Relaxed structures from a DFT study of the fcc Rh(111) / 6 atomic planes of rock-salt TiN(001) / fcc Rh(111) junction

They can include metastable forms and reference structures, such as a clean host or a free molecule. Learned potentials proposed many of the starting structures, and made any amorphous part.

The stack (N66Rh156Ti66, net moment 11.3 μB), relaxed in r2SCAN under constraints:
288
Lattice="9.6145 0 0 2.9341 10.3556 0 0 0 46" pbc="T T F"
Rh 4.054 0.24 6.5
Rh 6.641 0.887 6.5
Rh 9.228 1.534 6.5
Rh 2.2 2.181 6.5
Rh 4.787 2.829 6.5
Rh 7.374 3.476 6.5
Rh 9.961 4.123 6.5
Rh 2.934 4.77 6.5
Rh 5.521 5.418 6.5
Rh 8.108 6.065 6.5
Rh 10.695 6.712 6.5
Rh 3.667 7.359 6.5
Rh 6.254 8.006 6.5
Rh 8.841 8.654 6.5
Rh 11.428 9.301 6.5
Rh 4.401 9.948 6.5
Rh 8.124 0.451 8.698
Rh 1.096 1.098 8.698
Rh 3.683 1.745 8.698
Rh 6.27 2.392 8.698
Rh 8.857 3.04 8.698
Rh 1.83 3.687 8.698
Rh 4.417 4.334 8.698
Rh 7.004 4.981 8.698
Rh 9.591 5.628 8.698
Rh 2.563 6.276 8.698
Rh 5.15 6.923 8.698
Rh 7.737 7.57 8.698
Rh 10.324 8.217 8.698
Rh 3.297 8.865 8.698
Rh 5.884 9.512 8.698
Rh 8.471 10.159 8.698
Rh 4.042 5.824 10.84
Rh 6.627 6.475 10.834
Rh 9.215 7.126 10.837
Rh 11.804 7.783 10.846
Rh 9.614 0.033 10.883
Rh 2.583 0.678 10.894
Rh 5.172 1.318 10.907
Rh 7.756 1.954 10.932
Rh 10.336 2.589 10.926
Rh 3.314 3.234 10.906
Rh 5.906 3.875 10.898
Rh 8.488 4.519 10.879
Rh 11.07 5.172 10.853
Rh 4.781 8.439 10.853
Rh 7.374 9.092 10.856
Rh 9.966 9.742 10.866
Rh 2.941 4.748 13.023
Rh 5.525 5.398 13.007
Rh 8.103 6.047 13
Rh 10.69 6.691 12.994
Rh 3.673 7.338 12.988
Rh 6.273 7.989 12.983
Rh 8.87 8.643 12.992
Rh 11.453 9.297 13.033
Rh 4.06 0.237 13.087
Rh 6.652 0.881 13.145
Rh 9.967 4.102 13.075
Rh 4.412 9.945 13.064
Rh 9.226 1.509 13.248
Rh 2.207 2.136 13.192
Rh 4.803 2.79 13.183
Rh 7.393 3.449 13.168
Rh 4.413 4.405 15.232
Rh 7 5.059 15.241
Rh 9.592 5.666 15.228
Rh 2.558 6.253 15.206
Rh 5.151 6.911 15.191
Rh 7.744 7.58 15.181
Rh 10.325 8.204 15.182
Rh 3.305 8.807 15.211
Rh 5.884 9.445 15.228
Rh 1.839 3.745 15.259
Rh 8.448 10.108 15.254
Rh 8.068 0.38 15.476
Rh 8.912 3.113 15.52
Rh 1.063 1.053 15.568
Rh 3.68 1.757 15.588
Rh 6.298 2.442 15.583
Ti 6.58 7.31 17.442
Ti 7.613 4.528 17.548
Ti 10.547 5.441 17.506
Ti 3.774 6.361 17.462
Ti 9.414 8.234 17.471
Ti 2.714 9.156 17.525
Ti 5.621 0.709 17.582
Ti 8.53 1.666 17.631
Ti 1.813 2.63 17.583
Ti 4.687 3.576 17.57
Ti 5.648 10.109 17.565
N 0.833 0.724 17.699
N 3.709 1.661 17.711
N 6.58 2.604 17.706
N 9.474 3.543 17.688
N 10.475 10.14 17.695
N 2.789 4.498 17.828
N 5.657 5.436 17.842
N 8.53 6.372 17.824
N 11.422 7.308 17.813
N 4.689 8.244 17.832
N 7.562 9.181 17.821
Ti 0.82 0.715 19.8
N 5.624 0.719 19.765
Ti 3.707 1.663 19.805
N 8.514 1.663 19.756
N 1.788 2.607 19.763
Ti 6.591 2.612 19.801
N 4.684 3.548 19.784
Ti 9.49 3.561 19.804
Ti 2.771 4.501 19.812
N 7.574 4.49 19.785
Ti 5.661 5.444 19.801
N 10.458 5.427 19.787
N 3.731 6.372 19.813
Ti 8.542 6.381 19.794
N 6.615 7.312 19.818
Ti 11.42 7.306 19.791
Ti 4.688 8.238 19.795
N 9.504 8.255 19.788
N 2.774 9.193 19.779
Ti 7.576 9.181 19.796
N 5.664 10.134 19.781
Ti 10.469 10.121 19.801
N 0.817 0.721 21.883
Ti 5.625 0.718 21.934
N 3.707 1.663 21.886
Ti 8.515 1.664 21.919
Ti 1.788 2.61 21.934
N 6.596 2.605 21.887
N 9.485 3.548 21.893
Ti 4.679 3.552 21.948
N 2.76 4.489 21.921
N 5.65 5.429 21.928
N 8.537 6.369 21.925
N 11.423 7.31 21.919
N 4.698 8.251 21.92
Ti 2.775 9.188 21.947
N 7.588 9.191 21.917
Ti 5.667 10.13 21.947
N 10.475 10.133 21.891
Ti 7.567 4.493 21.951
Ti 10.459 5.431 21.958
Ti 3.732 6.37 21.972
Ti 6.618 7.308 21.976
Ti 9.503 8.248 21.959
Ti 0.817 0.724 23.981
N 5.625 0.723 24.04
Ti 3.708 1.663 23.978
N 8.51 1.663 24.034
N 1.787 2.604 24.041
Ti 6.593 2.607 23.981
Ti 9.479 3.548 24.001
Ti 2.757 4.484 24.003
Ti 5.651 5.424 24.019
Ti 8.54 6.36 24.01
Ti 11.422 7.309 24.009
Ti 4.702 8.251 24.006
N 2.781 9.195 24.039
Ti 7.591 9.192 24.007
N 5.67 10.136 24.04
Ti 10.475 10.137 23.989
N 4.675 3.543 24.054
N 7.566 4.484 24.063
N 10.455 5.426 24.064
N 3.73 6.368 24.057
N 6.623 7.309 24.059
N 9.506 8.249 24.053
Ti 5.624 0.728 26.119
Ti 8.496 1.665 26.12
Ti 1.792 2.603 26.123
Ti 4.671 3.537 26.142
Ti 3.722 6.367 26.118
Ti 6.64 7.306 26.121
Ti 9.506 8.237 26.125
Ti 2.79 9.2 26.097
Ti 5.678 10.131 26.102
N 0.815 0.718 26.156
N 3.704 1.657 26.159
N 6.592 2.604 26.184
N 9.479 3.547 26.154
N 2.752 4.487 26.185
Ti 7.563 4.482 26.154
N 5.646 5.426 26.162
Ti 10.45 5.426 26.152
N 8.542 6.355 26.215
N 11.428 7.313 26.162
N 4.706 8.255 26.168
N 7.595 9.192 26.169
N 10.476 10.134 26.159
N 5.677 10.128 28.145
N 5.621 0.717 28.16
N 8.494 1.65 28.169
N 1.782 2.593 28.171
N 4.639 3.529 28.176
N 10.492 5.432 28.243
N 3.746 6.384 28.165
N 6.641 7.314 28.17
N 9.512 8.244 28.168
N 2.791 9.199 28.151
Ti 0.817 0.67 28.292
Ti 3.688 1.623 28.313
Ti 9.492 3.471 28.266
Ti 2.748 4.494 28.347
N 7.517 4.472 28.263
Ti 5.624 5.484 28.253
Ti 11.452 7.373 28.275
Ti 4.719 8.285 28.314
Ti 7.61 9.194 28.293
Ti 10.48 10.136 28.285
Ti 6.57 2.595 28.376
Ti 8.559 6.344 28.415
Rh 5.663 0.717 30.181
Rh 8.521 1.521 30.196
Rh 1.591 2.37 30.188
Rh 4.271 3.357 30.182
Rh 11.03 5.874 30.239
Rh 4.096 6.463 30.175
Rh 6.766 7.411 30.186
Rh 9.569 8.28 30.18
Rh 2.788 9.091 30.174
Rh 5.737 10.122 30.171
Rh 6.697 4.542 30.26
Rh 9.166 4.214 30.52
Rh 11.059 7.716 32.336
Rh 1.825 0.613 32.415
Rh 4.404 1.251 32.379
Rh 6.997 1.877 32.376
Rh 9.614 2.508 32.447
Rh 2.607 3.193 32.432
Rh 5.841 6.395 32.402
Rh 8.448 7.064 32.375
Rh 4.04 8.345 32.371
Rh 6.606 9.001 32.396
Rh 9.189 9.666 32.401
Rh 11.782 10.316 32.409
Rh 5.186 3.844 32.477
Rh 3.234 5.752 32.459
Rh 7.725 4.483 32.609
Rh 10.311 5.122 32.594
Rh 7.362 0.379 34.615
Rh 0.337 1.017 34.627
Rh 2.925 1.675 34.623
Rh 5.512 2.316 34.615
Rh 3.672 4.27 34.644
Rh 4.381 6.863 34.629
Rh 6.974 7.508 34.619
Rh 9.568 8.155 34.608
Rh 2.547 8.798 34.608
Rh 5.128 9.444 34.606
Rh 7.711 10.094 34.603
Rh 8.103 2.956 34.654
Rh 1.087 3.61 34.663
Rh 6.24 4.934 34.675
Rh 8.829 5.593 34.688
Rh 1.806 6.23 34.657
Rh 3.296 0.174 36.808
Rh 5.883 0.821 36.808
Rh 8.47 1.468 36.808
Rh 1.443 2.116 36.808
Rh 4.03 2.763 36.808
Rh 6.617 3.41 36.808
Rh 9.204 4.057 36.808
Rh 2.176 4.704 36.808
Rh 4.763 5.352 36.808
Rh 7.35 5.999 36.808
Rh 9.937 6.646 36.808
Rh 2.91 7.293 36.808
Rh 5.497 7.941 36.808
Rh 8.084 8.588 36.808
Rh 10.671 9.235 36.808
Rh 3.643 9.882 36.808
Rh 1.813 0.61 39.006
Rh 4.4 1.257 39.006
Rh 6.987 1.905 39.006
Rh 9.574 2.552 39.006
Rh 2.547 3.199 39.006
Rh 5.134 3.846 39.006
Rh 7.721 4.493 39.006
Rh 10.308 5.141 39.006
Rh 3.28 5.788 39.006
Rh 5.867 6.435 39.006
Rh 8.454 7.082 39.006
Rh 11.041 7.73 39.006
Rh 4.014 8.377 39.006
Rh 6.601 9.024 39.006
Rh 9.188 9.671 39.006
Rh 11.775 10.318 39.006

One of the parted halves (Rh80), relaxed in r2SCAN with the first 32 atoms held:
80
Lattice="9.6145 0 0 2.9341 10.3556 0 0 0 46" pbc="T T F"
Rh 4.054 0.24 6.5
Rh 6.641 0.887 6.5
Rh 9.228 1.534 6.5
Rh 2.2 2.181 6.5
Rh 4.787 2.829 6.5
Rh 7.374 3.476 6.5
Rh 9.961 4.123 6.5
Rh 2.934 4.77 6.5
Rh 5.521 5.418 6.5
Rh 8.108 6.065 6.5
Rh 10.695 6.712 6.5
Rh 3.667 7.359 6.5
Rh 6.254 8.006 6.5
Rh 8.841 8.654 6.5
Rh 11.428 9.301 6.5
Rh 4.401 9.948 6.5
Rh 8.124 0.451 8.698
Rh 1.096 1.098 8.698
Rh 3.683 1.745 8.698
Rh 6.27 2.392 8.698
Rh 8.857 3.04 8.698
Rh 1.83 3.687 8.698
Rh 4.417 4.334 8.698
Rh 7.004 4.981 8.698
Rh 9.591 5.628 8.698
Rh 2.563 6.276 8.698
Rh 5.15 6.923 8.698
Rh 7.737 7.57 8.698
Rh 10.324 8.217 8.698
Rh 3.297 8.865 8.698
Rh 5.884 9.512 8.698
Rh 8.471 10.159 8.698
Rh 9.606 0.015 10.884
Rh 2.578 0.662 10.885
Rh 5.165 1.309 10.885
Rh 7.752 1.957 10.884
Rh 10.339 2.603 10.885
Rh 3.312 3.251 10.884
Rh 5.898 3.9 10.884
Rh 8.485 4.545 10.885
Rh 11.073 5.193 10.884
Rh 4.044 5.84 10.885
Rh 6.632 6.487 10.885
Rh 9.219 7.134 10.884
Rh 11.807 7.781 10.885
Rh 4.779 8.429 10.886
Rh 7.365 9.076 10.885
Rh 9.952 9.723 10.885
Rh 4.06 0.226 13.078
Rh 6.648 0.873 13.077
Rh 9.235 1.52 13.077
Rh 2.207 2.167 13.076
Rh 4.794 2.815 13.077
Rh 7.381 3.463 13.078
Rh 9.968 4.11 13.077
Rh 2.94 4.757 13.077
Rh 5.528 5.404 13.076
Rh 8.115 6.051 13.078
Rh 10.702 6.699 13.078
Rh 3.674 7.345 13.078
Rh 6.262 7.993 13.077
Rh 8.848 8.641 13.077
Rh 11.435 9.287 13.076
Rh 4.408 9.936 13.077
Rh 8.131 0.437 15.233
Rh 1.104 1.086 15.232
Rh 3.69 1.732 15.232
Rh 6.278 2.381 15.233
Rh 8.864 3.027 15.232
Rh 1.836 3.674 15.231
Rh 4.424 4.321 15.231
Rh 7.011 4.968 15.232
Rh 9.598 5.615 15.232
Rh 2.57 6.263 15.232
Rh 5.157 6.91 15.232
Rh 7.744 7.557 15.232
Rh 10.332 8.204 15.232
Rh 3.303 8.851 15.232
Rh 5.892 9.499 15.233
Rh 8.478 10.146 15.232

One of the parted halves (Rh80, net moment 12.9 μB), relaxed in r2SCAN with the first 32 atoms held:
80
Lattice="9.6145 0 0 2.9341 10.3556 0 0 0 46" pbc="T T F"
Rh 4.054 0.24 6.5
Rh 6.641 0.887 6.5
Rh 9.228 1.534 6.5
Rh 2.2 2.181 6.5
Rh 4.787 2.829 6.5
Rh 7.374 3.476 6.5
Rh 9.961 4.123 6.5
Rh 2.934 4.77 6.5
Rh 5.521 5.418 6.5
Rh 8.108 6.065 6.5
Rh 10.695 6.712 6.5
Rh 3.667 7.359 6.5
Rh 6.254 8.006 6.5
Rh 8.841 8.654 6.5
Rh 11.428 9.301 6.5
Rh 4.401 9.948 6.5
Rh 8.124 0.451 8.698
Rh 1.096 1.098 8.698
Rh 3.683 1.745 8.698
Rh 6.27 2.392 8.698
Rh 8.857 3.04 8.698
Rh 1.83 3.687 8.698
Rh 4.417 4.334 8.698
Rh 7.004 4.981 8.698
Rh 9.591 5.628 8.698
Rh 2.563 6.276 8.698
Rh 5.15 6.923 8.698
Rh 7.737 7.57 8.698
Rh 10.324 8.217 8.698
Rh 3.297 8.865 8.698
Rh 5.884 9.512 8.698
Rh 8.471 10.159 8.698
Rh 9.607 0.014 10.886
Rh 2.579 0.662 10.886
Rh 5.166 1.309 10.886
Rh 7.753 1.956 10.886
Rh 10.34 2.603 10.886
Rh 3.313 3.251 10.886
Rh 5.9 3.898 10.886
Rh 8.487 4.545 10.886
Rh 11.074 5.192 10.886
Rh 4.046 5.839 10.886
Rh 6.633 6.487 10.886
Rh 9.22 7.134 10.886
Rh 11.807 7.781 10.886
Rh 4.78 8.428 10.886
Rh 7.367 9.076 10.886
Rh 9.954 9.723 10.886
Rh 4.062 0.225 13.078
Rh 6.649 0.873 13.077
Rh 9.237 1.52 13.078
Rh 2.209 2.167 13.077
Rh 4.796 2.814 13.077
Rh 7.383 3.461 13.077
Rh 9.97 4.109 13.077
Rh 2.942 4.756 13.078
Rh 5.529 5.403 13.077
Rh 8.117 6.05 13.078
Rh 10.704 6.698 13.077
Rh 3.676 7.345 13.078
Rh 6.263 7.992 13.077
Rh 8.85 8.639 13.077
Rh 11.437 9.287 13.077
Rh 4.41 9.934 13.077
Rh 8.133 0.437 15.235
Rh 1.105 1.085 15.235
Rh 3.692 1.732 15.235
Rh 6.279 2.379 15.235
Rh 8.866 3.026 15.235
Rh 1.838 3.673 15.234
Rh 4.426 4.321 15.234
Rh 7.013 4.968 15.235
Rh 9.6 5.615 15.235
Rh 2.572 6.262 15.235
Rh 5.159 6.909 15.235
Rh 7.746 7.557 15.235
Rh 10.333 8.204 15.235
Rh 3.305 8.851 15.235
Rh 5.893 9.498 15.235
Rh 8.48 10.145 15.235

One of the parted halves (N66Rh76Ti66), relaxed in r2SCAN with the first 32 atoms held:
208
Lattice="9.6145 0 0 2.9341 10.3556 0 0 0 46" pbc="T T F"
Rh 3.296 0.174 36.808
Rh 5.883 0.821 36.808
Rh 8.47 1.468 36.808
Rh 1.443 2.116 36.808
Rh 4.03 2.763 36.808
Rh 6.617 3.41 36.808
Rh 9.204 4.057 36.808
Rh 2.176 4.704 36.808
Rh 4.763 5.352 36.808
Rh 7.35 5.999 36.808
Rh 9.937 6.646 36.808
Rh 2.91 7.293 36.808
Rh 5.497 7.941 36.808
Rh 8.084 8.588 36.808
Rh 10.671 9.235 36.808
Rh 3.643 9.882 36.808
Rh 1.813 0.61 39.006
Rh 4.4 1.257 39.006
Rh 6.987 1.905 39.006
Rh 9.574 2.552 39.006
Rh 2.547 3.199 39.006
Rh 5.134 3.846 39.006
Rh 7.721 4.493 39.006
Rh 10.308 5.141 39.006
Rh 3.28 5.788 39.006
Rh 5.867 6.435 39.006
Rh 8.454 7.082 39.006
Rh 11.041 7.73 39.006
Rh 4.014 8.377 39.006
Rh 6.601 9.024 39.006
Rh 9.188 9.671 39.006
Rh 11.775 10.318 39.006
N 0.814 0.724 17.638
N 3.702 1.665 17.639
N 6.591 2.607 17.642
N 9.48 3.548 17.637
N 2.754 4.489 17.642
N 5.643 5.43 17.638
N 8.532 6.371 17.642
N 11.421 7.312 17.638
N 4.695 8.254 17.638
N 7.584 9.196 17.636
N 10.473 10.138 17.637
Ti 5.621 0.724 17.801
Ti 8.509 1.666 17.801
Ti 1.783 2.606 17.801
Ti 4.673 3.549 17.802
Ti 7.562 4.489 17.803
Ti 10.45 5.43 17.803
Ti 3.725 6.372 17.801
Ti 6.614 7.313 17.801
Ti 9.502 8.254 17.801
Ti 2.777 9.197 17.799
Ti 5.666 10.137 17.798
Ti 0.813 0.723 19.803
N 5.62 0.723 19.789
Ti 3.701 1.665 19.804
N 8.509 1.665 19.789
N 1.783 2.606 19.789
Ti 6.59 2.605 19.809
N 4.673 3.548 19.789
Ti 9.48 3.547 19.803
Ti 2.754 4.489 19.81
N 7.562 4.489 19.792
Ti 5.644 5.431 19.804
N 10.45 5.43 19.791
N 3.725 6.372 19.788
Ti 8.532 6.373 19.809
N 6.614 7.313 19.789
Ti 11.421 7.314 19.803
Ti 4.696 8.256 19.804
N 9.503 8.255 19.789
N 2.777 9.196 19.788
Ti 7.585 9.195 19.801
N 5.666 10.137 19.787
Ti 10.474 10.138 19.803
N 0.813 0.724 21.913
Ti 5.621 0.723 21.904
N 3.703 1.666 21.914
Ti 8.51 1.667 21.905
Ti 1.781 2.607 21.906
N 6.59 2.607 21.918
Ti 4.672 3.548 21.906
N 9.479 3.548 21.92
N 2.754 4.489 21.917
Ti 7.562 4.489 21.905
N 5.644 5.429 21.918
Ti 10.449 5.429 21.905
Ti 3.726 6.372 21.906
N 8.533 6.37 21.919
Ti 6.616 7.311 21.907
N 11.421 7.312 21.915
N 4.696 8.254 21.911
Ti 9.504 8.253 21.904
Ti 2.776 9.197 21.905
N 7.586 9.195 21.915
Ti 5.666 10.138 21.907
N 10.472 10.138 21.916
Ti 0.813 0.724 24.014
N 5.621 0.724 24.015
Ti 3.704 1.663 24.011
N 8.507 1.666 24.016
N 1.783 2.607 24.017
Ti 6.589 2.609 24.015
N 4.67 3.547 24.021
Ti 9.474 3.552 24.03
Ti 2.751 4.488 24.013
N 7.561 4.488 24.029
Ti 5.645 5.428 24.022
N 10.45 5.429 24.026
N 3.726 6.371 24.013
Ti 8.535 6.363 24.019
N 6.618 7.311 24.014
Ti 11.421 7.313 24.017
Ti 4.7 8.255 24.01
N 9.503 8.252 24.015
N 2.778 9.196 24.006
Ti 7.588 9.194 24.017
N 5.668 10.137 24.008
Ti 10.471 10.14 24.019
Ti 5.622 0.732 26.107
Ti 8.492 1.668 26.107
Ti 1.788 2.605 26.111
Ti 4.664 3.538 26.124
Ti 7.556 4.488 26.137
N 5.642 5.429 26.148
Ti 10.45 5.432 26.133
Ti 3.72 6.371 26.099
Ti 6.638 7.311 26.102
Ti 9.502 8.238 26.109
Ti 2.787 9.2 26.082
Ti 5.674 10.132 26.087
N 0.813 0.721 26.162
N 3.699 1.66 26.166
N 6.586 2.609 26.193
N 9.475 3.55 26.158
N 2.749 4.49 26.18
N 8.538 6.36 26.209
N 11.426 7.314 26.155
N 4.703 8.256 26.16
N 7.592 9.193 26.163
N 10.473 10.136 26.163
N 5.675 10.13 28.148
N 5.618 0.719 28.167
N 8.491 1.654 28.177
N 1.779 2.598 28.177
N 4.638 3.535 28.179
N 10.486 5.436 28.241
Ti 5.617 5.485 28.228
N 3.742 6.386 28.163
N 6.638 7.319 28.167
N 9.509 8.248 28.168
N 2.789 9.201 28.155
Ti 0.814 0.674 28.284
Ti 3.684 1.626 28.308
Ti 9.488 3.478 28.255
Ti 2.746 4.495 28.341
N 7.514 4.477 28.267
Ti 11.449 7.371 28.26
Ti 4.716 8.287 28.302
Ti 7.608 9.197 28.277
Ti 10.477 10.14 28.273
Ti 6.567 2.602 28.374
Ti 8.554 6.35 28.401
Rh 5.668 0.718 30.189
Rh 8.525 1.509 30.206
Rh 1.598 2.367 30.196
Rh 4.281 3.349 30.188
Rh 11.022 5.866 30.238
Rh 4.1 6.468 30.175
Rh 6.764 7.426 30.187
Rh 9.569 8.279 30.184
Rh 2.782 9.084 30.18
Rh 5.736 10.118 30.176
Rh 6.693 4.593 30.263
Rh 9.155 4.196 30.525
Rh 11.059 7.714 32.337
Rh 1.826 0.61 32.416
Rh 4.404 1.25 32.382
Rh 6.998 1.874 32.379
Rh 9.616 2.506 32.449
Rh 2.608 3.194 32.436
Rh 5.838 6.392 32.401
Rh 8.447 7.063 32.377
Rh 4.041 8.343 32.372
Rh 6.608 9 32.397
Rh 9.19 9.664 32.404
Rh 11.783 10.311 32.412
Rh 5.186 3.841 32.484
Rh 3.233 5.751 32.461
Rh 7.724 4.482 32.614
Rh 10.307 5.122 32.592
Rh 7.362 0.378 34.619
Rh 0.337 1.016 34.63
Rh 2.925 1.675 34.626
Rh 5.512 2.315 34.62
Rh 3.673 4.27 34.649
Rh 4.381 6.861 34.633
Rh 6.974 7.507 34.622
Rh 9.568 8.153 34.612
Rh 2.546 8.797 34.613
Rh 5.128 9.443 34.61
Rh 7.711 10.092 34.607
Rh 8.104 2.955 34.659
Rh 1.087 3.611 34.666
Rh 6.24 4.933 34.679
Rh 8.829 5.59 34.693
Rh 1.806 6.228 34.66

One of the parted halves (N66Rh80Ti66), relaxed in r2SCAN with the first 32 atoms held:
212
Lattice="9.6145 0 0 2.9341 10.3556 0 0 0 46" pbc="T T F"
Rh 4.054 0.24 6.5
Rh 6.641 0.887 6.5
Rh 9.228 1.534 6.5
Rh 2.2 2.181 6.5
Rh 4.787 2.829 6.5
Rh 7.374 3.476 6.5
Rh 9.961 4.123 6.5
Rh 2.934 4.77 6.5
Rh 5.521 5.418 6.5
Rh 8.108 6.065 6.5
Rh 10.695 6.712 6.5
Rh 3.667 7.359 6.5
Rh 6.254 8.006 6.5
Rh 8.841 8.654 6.5
Rh 11.428 9.301 6.5
Rh 4.401 9.948 6.5
Rh 8.124 0.451 8.698
Rh 1.096 1.098 8.698
Rh 3.683 1.745 8.698
Rh 6.27 2.392 8.698
Rh 8.857 3.04 8.698
Rh 1.83 3.687 8.698
Rh 4.417 4.334 8.698
Rh 7.004 4.981 8.698
Rh 9.591 5.628 8.698
Rh 2.563 6.276 8.698
Rh 5.15 6.923 8.698
Rh 7.737 7.57 8.698
Rh 10.324 8.217 8.698
Rh 3.297 8.865 8.698
Rh 5.884 9.512 8.698
Rh 8.471 10.159 8.698
Rh 11.071 5.175 10.849
Rh 4.042 5.827 10.837
Rh 6.627 6.477 10.832
Rh 9.215 7.128 10.836
Rh 11.805 7.785 10.845
Rh 9.613 0.034 10.885
Rh 2.582 0.679 10.893
Rh 5.17 1.318 10.906
Rh 7.754 1.953 10.933
Rh 10.336 2.593 10.919
Rh 3.314 3.236 10.9
Rh 5.906 3.877 10.892
Rh 8.489 4.52 10.875
Rh 4.782 8.441 10.852
Rh 7.376 9.092 10.855
Rh 9.966 9.742 10.867
Rh 2.941 4.752 13.017
Rh 5.524 5.4 13.001
Rh 8.102 6.047 12.996
Rh 10.689 6.693 12.994
Rh 3.673 7.34 12.987
Rh 6.274 7.99 12.985
Rh 8.871 8.644 12.996
Rh 11.452 9.3 13.04
Rh 4.059 0.24 13.089
Rh 9.969 4.104 13.071
Rh 4.41 9.948 13.065
Rh 6.648 0.882 13.154
Rh 9.224 1.511 13.247
Rh 2.205 2.142 13.187
Rh 4.803 2.794 13.175
Rh 7.395 3.45 13.164
Rh 4.413 4.402 15.224
Rh 6.995 5.05 15.229
Rh 9.588 5.66 15.218
Rh 2.558 6.256 15.198
Rh 5.15 6.911 15.186
Rh 7.741 7.576 15.179
Rh 10.325 8.195 15.187
Rh 3.305 8.805 15.207
Rh 5.88 9.447 15.222
Rh 1.844 3.744 15.252
Rh 8.443 10.107 15.257
Rh 8.063 0.373 15.491
Rh 8.916 3.113 15.512
Rh 1.062 1.05 15.552
Rh 3.68 1.752 15.562
Rh 6.3 2.438 15.567
Ti 10.553 5.471 17.53
Ti 3.778 6.391 17.471
Ti 6.582 7.339 17.452
Ti 9.419 8.261 17.506
Ti 5.624 0.738 17.599
Ti 8.534 1.691 17.647
Ti 1.816 2.65 17.587
Ti 4.693 3.602 17.577
Ti 7.62 4.555 17.567
Ti 2.725 9.181 17.555
Ti 5.659 10.135 17.59
N 0.841 0.75 17.68
N 3.714 1.688 17.689
N 6.583 2.628 17.686
N 9.477 3.564 17.666
N 10.489 10.171 17.667
N 2.79 4.522 17.806
N 5.662 5.462 17.824
N 8.535 6.4 17.799
N 11.431 7.333 17.793
N 4.695 8.272 17.815
N 7.57 9.212 17.794
N 8.52 1.69 19.748
Ti 0.829 0.743 19.807
N 5.629 0.747 19.752
Ti 3.712 1.691 19.811
N 1.795 2.632 19.751
Ti 6.593 2.637 19.803
N 4.689 3.574 19.77
Ti 9.492 3.584 19.808
Ti 2.775 4.525 19.809
N 7.578 4.516 19.767
Ti 5.666 5.468 19.802
N 10.462 5.454 19.767
N 3.735 6.397 19.798
Ti 8.548 6.406 19.796
N 6.621 7.339 19.8
Ti 11.426 7.332 19.797
Ti 4.693 8.269 19.8
N 9.51 8.282 19.767
N 2.781 9.219 19.764
Ti 7.583 9.211 19.805
N 5.67 10.16 19.767
Ti 10.478 10.152 19.807
N 0.822 0.748 21.907
Ti 5.632 0.745 21.902
N 3.712 1.69 21.909
Ti 8.52 1.69 21.889
Ti 1.792 2.634 21.903
N 6.601 2.632 21.906
Ti 4.681 3.576 21.918
N 9.491 3.574 21.91
N 2.765 4.516 21.934
Ti 7.573 4.519 21.916
N 5.653 5.457 21.941
Ti 10.463 5.459 21.923
Ti 3.737 6.399 21.945
N 8.541 6.398 21.935
Ti 6.622 7.338 21.946
N 11.43 7.339 21.934
N 4.703 8.278 21.939
Ti 9.507 8.277 21.924
Ti 2.782 9.217 21.915
N 7.592 9.219 21.932
Ti 5.675 10.159 21.913
N 10.481 10.161 21.91
Ti 0.822 0.75 24.023
N 5.629 0.749 24.017
Ti 3.711 1.689 24.023
N 8.518 1.69 24.011
N 1.793 2.63 24.016
Ti 6.601 2.628 24.024
N 4.682 3.571 24.024
Ti 9.488 3.57 24.026
Ti 2.762 4.511 24.038
N 7.571 4.513 24.024
Ti 5.653 5.452 24.045
N 10.459 5.455 24.027
N 3.734 6.397 24.036
Ti 8.543 6.395 24.043
N 6.623 7.338 24.036
Ti 11.428 7.34 24.042
Ti 4.702 8.284 24.045
N 9.512 8.28 24.028
N 2.786 9.222 24.024
Ti 7.594 9.224 24.038
N 5.674 10.163 24.024
Ti 10.484 10.165 24.026
N 0.822 0.749 26.144
Ti 5.63 0.749 26.134
N 3.711 1.689 26.144
Ti 8.518 1.689 26.134
Ti 1.791 2.629 26.133
N 6.6 2.63 26.144
Ti 4.682 3.569 26.136
N 9.488 3.571 26.145
Ti 7.571 4.51 26.137
Ti 10.457 5.454 26.138
Ti 3.732 6.397 26.136
Ti 6.624 7.338 26.136
Ti 9.513 8.281 26.138
Ti 2.786 9.224 26.137
Ti 5.675 10.165 26.138
N 10.482 10.164 26.145
N 2.762 4.513 26.157
N 5.652 5.454 26.162
N 8.541 6.396 26.159
N 11.43 7.338 26.158
N 4.704 8.28 26.161
N 7.594 9.222 26.156
Ti 0.821 0.749 28.137
Ti 3.711 1.689 28.137
Ti 6.601 2.63 28.136
Ti 9.488 3.571 28.137
Ti 2.761 4.512 28.142
Ti 5.651 5.452 28.145
Ti 8.541 6.395 28.144
Ti 11.429 7.339 28.144
Ti 4.704 8.282 28.145
Ti 7.595 9.223 28.142
Ti 10.483 10.163 28.138
N 5.63 0.748 28.3
N 8.518 1.689 28.299
N 1.793 2.631 28.299
N 4.681 3.572 28.302
N 7.57 4.513 28.303
N 10.459 5.454 28.304
N 3.734 6.396 28.305
N 6.623 7.338 28.304
N 9.512 8.28 28.304
N 2.786 9.222 28.303
N 5.675 10.163 28.303
